Relaxed structures from a DFT study of amorphous Ru45Ta30C25; melt-quenched

They can include metastable forms, forms that only their symmetry keeps from distorting, and reference structures, such as a clean host or a free molecule. Many lattices were held, and may come from another functional. Learned potentials proposed many of the starting structures, and made any amorphous part.

A cell of the glass (35 C, 63 Ru and 42 Ta atoms), relaxed in PBEsol with its volume free:
140
Lattice="12.1838 0 0 0 12.1838 0 0 0 12.1838" pbc="T T T"
Ta 3.967 0.206 0.308
C 9.745 7.772 0.265
Ta 8.642 9.69 0.287
Ta 7.256 0.655 0.425
Ru 5.248 2.521 0.417
Ru 11.92 1.134 0.6
Ta 10.789 5.898 0.643
Ru 8.13 6.844 0.926
Ru 4.193 7.33 0.865
Ru 3.65 9.914 1.044
Ru 6.041 10.716 0.978
Ru 1.433 11.209 1.145
C 9.264 4.357 1.182
Ru 1.766 4.416 1.252
Ta 5.95 5.206 1.364
C 3.74 5.377 1.421
C 0.601 6.403 1.606
Ru 1.509 8.536 1.6
C 0.38 2.932 1.651
Ru 7.726 3.061 1.732
Ru 10.944 10.959 1.664
Ru 2.049 1.691 1.82
C 4.141 1.484 1.985
Ru 10.619 3.122 2.129
Ta 6.458 8.277 2.336
Ru 9.802 8.351 2.348
C 11.8 9.185 2.288
Ta 9.301 0.663 2.423
Ta 4.047 3.569 2.685
Ru 8.06 10.498 2.715
C 7.18 6.233 2.78
Ta 2.476 6.361 2.873
Ta 5.971 1.058 3.019
Ru 12.079 5.146 3.064
Ta 9.2 5.376 3.085
Ta 3.34 11.684 3.058
Ta 0.029 0.792 3.202
Ru 3.612 8.82 3.321
Ru 0.754 10.317 3.632
C 10.527 1.923 3.825
Ta 11.972 7.563 3.757
C 8.343 8.577 3.845
Ru 5.626 10.438 3.776
C 2.058 1.318 3.854
Ru 1.666 3.299 3.933
Ru 6.647 4.475 3.94
C 5.353 2.809 4.121
Ru 8.735 2.72 4.236
C 5.334 8.253 4.172
C 3.033 4.864 4.311
Ta 10.252 10.241 4.353
C 10.752 5.714 4.745
Ru 7.944 12.161 4.74
Ru 4.264 6.569 4.822
Ta 6.992 6.976 4.865
C 11.92 11.607 4.857
Ru 3.785 1.437 4.967
Ru 9.742 7.505 4.993
Ta 11.407 3.546 5.075
Ta 2.018 8.417 5.241
Ru 1.343 5.585 5.333
Ru 7.632 9.598 5.43
Ru 2.974 10.853 5.517
Ru 6.57 2.185 5.555
Ru 8.827 4.949 5.619
Ta 10.487 0.814 5.738
Ta 4.366 3.939 5.694
Ta 1.262 0.795 5.792
Ta 5.535 11.925 5.812
C 8.449 1.498 5.913
Ta 4.892 8.958 6.201
Ru 0.214 10.378 6.372
Ru 2.079 3.163 6.583
C 4.95 5.753 6.709
Ru 6.645 4.611 6.847
C 6.799 8.24 6.789
Ru 9.485 10.836 6.788
Ru 10.929 5.681 6.863
Ru 0.407 7.628 6.924
Ru 3.141 6.6 7.109
C 4.252 10.925 7.157
Ru 8.364 7.017 7.3
Ru 7.553 0.309 7.4
Ru 3.228 0.625 7.497
Ru 11.645 2.553 7.501
Ta 8.939 2.913 7.47
Ta 10.291 8.564 7.507
C 9.222 5.163 7.707
C 3.578 2.587 7.947
Ta 0.97 5.147 7.889
Ru 5.606 2.26 7.951
C 11.085 10.8 8.047
C 3.896 8.081 8.248
Ta 2.732 9.895 8.185
Ta 5.81 6.936 8.283
Ta 7.538 9.619 8.287
Ru 0.509 12.168 8.359
Ru 10.092 0.54 8.535
C 7.114 3.416 8.519
Ta 3.765 4.639 8.587
Ta 5.41 11.667 8.763
Ta 1.609 2.349 8.975
Ru 0.093 9.378 8.997
C 8.325 11.705 9.089
Ru 7.846 5.263 9.151
Ru 1.986 7.467 9.255
C 9.728 2.355 9.532
Ru 11.393 6.865 9.598
C 1.449 10.745 9.608
Ta 10.35 4.477 9.724
C 6.013 9.639 9.739
Ru 9.718 10.279 9.685
Ta 7.713 1.63 9.862
C 4.934 5.73 9.895
Ta 4.259 1.975 10.053
Ru 11.581 1.835 10.186
Ru 6.114 3.753 10.309
Ta 8.951 7.368 10.347
Ru 2.611 12.176 10.251
Ru 1.528 4.677 10.379
Ta 4.094 7.877 10.517
C 0.555 8.105 10.524
Ru 7.27 11.093 10.672
Ru 4.539 10.395 10.82
C 11.928 5.422 11.022
Ta 12.127 11.518 10.975
Ru 6.277 6.282 11.201
Ru 2.001 9.538 11.221
Ru 2.292 2.467 11.508
Ta 3.874 4.759 11.543
Ru 6.465 8.661 11.481
Ru 8.227 4.711 11.639
Ru 9.561 0.047 11.653
C 10.465 10.439 11.691
C 7.159 2.732 11.782
Ta 9.518 2.544 11.939
Ru 11.945 3.59 11.945
Ta 1.533 6.779 11.875
C 1.66 0.585 12.048
Ta 11.534 8.774 12.144

A cell of the glass (35 C, 63 Ru and 42 Ta atoms), relaxed in PBEsol with its volume free:
140
Lattice="12.1894 0 0 0 12.1894 0 0 0 12.1894" pbc="T T T"
Ta 5.023 10.151 0.125
C 3.451 4.686 0.197
Ta 6.426 3.482 0.259
Ru 3.901 2.676 0.353
Ru 5.621 0.661 0.521
Ta 10.967 1.6 0.527
Ru 0.377 6.41 0.51
C 7.533 10.329 0.63
Ru 1.644 4.037 0.937
C 5.677 8.275 0.865
Ta 1.656 1.193 1.124
C 7.253 1.625 1.146
C 3.859 0.09 1.234
Ru 3.022 6.36 1.321
Ta 8.455 5.329 1.418
Ru 10.963 4.611 1.528
Ru 8.939 2.598 1.641
Ru 6.026 6.476 1.703
Ta 10.269 7.931 1.763
C 9.976 11.304 1.815
Ru 2.732 10.715 1.962
C 6.514 4.421 2.14
Ta 12.073 10.637 2.1
Ta 7.927 11.932 2.08
Ru 6.954 9.159 2.156
C 12.118 0.946 2.271
Ru 1.047 8.317 2.273
C 11.728 6.702 2.492
Ta 4.246 8.472 2.555
Ru 3.787 1.346 2.779
Ta 4.298 4.268 2.789
Ru 5.293 11.225 2.763
Ru 6.467 2.445 2.856
C 9.433 3.985 3.054
Ru 8.309 7.249 3.114
Ta 1.16 5.577 3.157
C 2.514 7.309 3.22
Ru 10.481 0.336 3.288
Ru 1.79 2.963 3.341
Ru 9.657 9.851 3.317
Ta 11.415 2.854 3.375
C 3.896 10.235 3.764
Ta 10.379 5.699 3.932
Ta 1.172 0.337 3.974
Ta 7.33 4.809 4.087
C 5.169 1.773 4.2
Ta 8.732 2.018 4.22
C 5.239 5.53 4.277
Ru 6.026 7.419 4.289
C 2.697 4.426 4.378
Ru 6.776 0.363 4.598
Ta 11.824 8.08 4.583
Ta 1.989 9.747 4.592
Ta 7.405 9.926 4.645
Ta 3.365 6.436 4.876
C 0.718 2.218 4.973
Ta 4.177 12.095 5.043
Ru 3.602 2.707 5.25
C 0.132 6.068 5.195
Ru 11.474 10.814 5.151
Ru 9.242 7.805 5.374
C 9.778 9.728 5.363
Ta 4.809 9.24 5.496
Ru 9.098 11.757 5.548
Ru 11.293 1.226 5.702
C 2.196 11.56 5.726
C 8.189 3.307 5.801
Ta 6.163 2.748 5.881
Ru 10.148 3.757 5.886
Ta 1.029 4.161 5.888
Ru 5.507 5.687 6.243
C 0.991 8.699 6.21
Ru 1.811 1.215 6.369
C 4.305 4.043 6.587
C 6.648 0.865 6.793
Ta 10.665 6.056 6.839
Ru 6.49 11.012 6.847
Ru 6.841 7.949 6.905
Ru 2.955 8.4 6.907
Ta 7.844 4.936 7.146
Ru 0.953 6.8 7.07
C 8.69 7.022 7.086
Ta 8.762 1.636 7.158
C 4.806 7.421 7.192
Ru 11.301 8.945 7.21
Ta 1.002 10.786 7.34
C 11.587 3.855 7.368
Ru 3.579 11.032 7.351
Ru 4.691 1.176 7.534
Ta 8.826 9.602 7.459
Ru 10.736 11.79 7.593
Ru 2.921 3.09 7.832
Ta 3.28 5.651 7.978
Ru 0.152 2.116 8.143
Ru 5.439 3.932 8.232
Ta 4.937 9.212 8.636
Ru 10.071 3.869 8.679
Ru 0.871 4.511 8.704
C 0.326 0.133 8.828
Ru 2.403 0.613 8.936
Ru 6.94 0.693 8.862
Ru 5.592 6.595 9.001
C 7.009 5.167 9.131
C 1.405 6.463 9.122
C 6.605 10.841 9.064
Ta 8.638 6.707 9.188
C 8.568 1.879 9.316
Ru 11.426 6.387 9.281
Ta 0.57 8.559 9.475
Ru 8.999 11.129 9.501
Ru 3.013 7.702 9.625
Ru 7.292 8.96 9.57
Ru 4.734 11.637 9.624
Ta 10.485 1.179 9.722
Ru 2.433 10.301 9.769
Ru 7.295 3.308 9.862
Ru 10.033 8.729 9.908
Ru 11.614 10.828 9.915
Ta 4.965 1.954 10.133
C 10.021 5.155 10.157
Ta 2.253 3.025 10.504
Ru 0.611 1.03 10.734
Ru 4.71 4.578 10.692
C 3.961 9.209 10.69
Ru 2.15 5.717 10.966
Ta 11.867 4.279 11.146
Ru 7.002 11.189 11.083
Ru 7.092 5.734 11.181
Ta 8.174 1.23 11.374
Ru 9.394 3.717 11.479
Ta 4.729 7.16 11.492
Ru 9.886 6.501 11.618
Ru 3.137 12.144 11.555
C 9.805 8.535 11.915
Ru 11.824 8.813 11.934
C 0.619 2.595 12.038
Ta 7.685 8.234 11.976
Ru 0.801 11.109 12.002
Ta 2.267 8.897 12.135
Ta 9.655 10.672 12.056

A cell of the glass (35 C, 63 Ru and 42 Ta atoms), relaxed in PBEsol with its volume free:
140
Lattice="12.191 0 0 0 12.191 0 0 0 12.191" pbc="T T T"
C 7.043 6.049 0.069
Ta 7.349 3.983 0.199
Ta 6.577 8.028 0.233
Ru 1.96 9.547 0.231
Ta 0.319 1.818 0.295
Ru 11.607 9.091 0.441
Ru 9.109 6.024 0.526
Ta 2.737 12.15 0.602
Ru 10.103 3.164 0.682
Ta 5.927 0.696 1.045
Ru 5.178 5.627 1.069
C 4.678 7.661 1.215
Ta 4.619 9.832 1.253
Ta 2.979 2.863 1.426
Ru 10.054 0.662 1.55
Ru 11.692 6.808 1.606
C 8.847 4.415 1.703
C 3.145 5.093 1.669
C 8.012 0.359 1.81
Ta 2.566 7.185 1.761
C 1.416 1.037 2.029
Ta 0.285 11.212 1.952
Ru 1.134 4.59 2.053
C 10.425 8.282 2.111
Ru 9.936 10.237 2.132
Ru 7.312 10.705 2.06
Ru 8.329 8.235 2.22
Ru 5.646 3.124 2.392
Ta 8.267 2.491 2.551
Ru 4.13 0.985 2.846
Ta 10.654 4.717 2.882
C 5.952 5.176 2.918
Ru 2.556 9.714 2.87
Ru 7.96 5.565 3.143
Ta 5.784 7.374 3.128
C 10.794 11.874 3.142
Ta 11.893 1.784 3.222
Ru 12.126 8.88 3.432
C 3.812 2.874 3.469
C 1.766 7.979 3.634
Ru 5.078 10.658 3.57
Ru 6.598 0.764 3.682
Ta 3.879 5.028 3.664
C 0.268 3.892 3.752
Ru 1.871 0.195 3.85
Ru 10.172 7.065 3.872
C 8.086 7.467 3.981
C 1.221 10.495 4.113
Ta 8.914 11.869 4.214
Ta 1.01 6.049 4.269
Ru 7.198 9.306 4.419
C 3.85 12.138 4.498
C 8.376 1.788 4.56
Ru 3.576 7.803 4.588
C 5.176 8.976 4.608
Ta 2.01 3.048 4.776
Ta 6.444 4.319 4.888
C 6.94 11.314 4.936
Ru 8.894 3.769 4.98
Ta 11.586 11.237 5.02
Ru 4.853 2.276 5.056
C 10.107 5.429 5.232
C 11.338 8.918 5.418
Ru 3.008 10.445 5.393
C 2.533 5.154 5.468
Ta 11.467 3.814 5.667
Ru 10.064 1.579 5.801
Ru 9.396 8.81 5.822
Ru 0.386 1.339 5.91
Ta 8.206 6.435 5.863
Ta 1.213 8.733 5.877
Ru 5.445 6.395 6.088
C 9.739 11.121 6.131
Ru 2.924 0.81 6.215
Ta 5.242 11.671 6.164
Ta 11.381 6.829 6.354
Ta 7.39 1.704 6.456
Ru 5.216 8.948 6.581
C 5.861 3.141 6.689
Ta 4.064 4.339 6.76
Ru 2.664 6.794 6.813
Ta 7.795 10.631 6.86
Ru 1.267 4.657 7.063
Ru 1.09 11.498 7.305
Ru 9.602 4.891 7.409
Ta 11.026 9.914 7.547
C 6.606 0.128 7.673
Ru 7.208 7.871 7.735
Ru 10.585 0.251 7.93
Ta 2.109 2.356 7.914
Ta 6.92 4.607 7.926
C 1.046 9.601 7.864
Ta 3.247 9.643 7.88
Ru 11.527 2.751 7.999
Ta 5.026 1.678 8.068
Ru 8.988 2.464 8.146
Ru 9.798 7.63 8.279
Ta 4.603 6.752 8.61
Ru 11.691 5.498 8.835
Ru 5.714 10.822 8.802
Ru 3.175 12.179 8.842
Ta 0.57 7.829 8.922
Ru 0.621 0.767 9.326
Ru 4.039 4.016 9.35
C 9.834 5.962 9.31
C 9.748 11.069 9.279
Ta 7.864 0.138 9.408
Ru 2.135 5.952 9.415
Ru 8.244 9.622 9.433
Ru 1.305 10.396 9.721
Ru 6.797 2.832 9.938
Ru 5.787 8.535 9.883
Ta 0.872 3.627 9.958
C 8.641 2.042 10.095
C 4.743 2.367 10.122
C 7.398 4.726 10.078
Ta 8.002 6.797 10.144
Ta 9.488 4.117 10.249
Ru 10.857 9.561 10.162
Ru 10.543 1.342 10.385
Ru 5.214 0.539 10.592
Ru 5.661 5.585 10.652
Ta 3.787 10.285 10.681
C 2.077 12.16 10.68
Ru 2.724 1.927 10.831
Ru 10.71 7.024 10.911
C 0.566 8.939 10.908
C 11.201 3.048 11.157
Ru 3.833 7.732 11.521
Ru 6.793 10.735 11.48
Ru 1.152 7.136 11.588
Ru 0.035 11.573 11.583
Ta 2.954 5.055 11.694
Ta 9.556 11.205 11.755
Ru 4.937 3.131 11.94
Ru 9.006 8.721 11.888
Ru 8.135 1.242 11.976
C 1.588 3.468 12.074
Ta 11.939 4.959 12.053
C 4.854 11.424 12.103
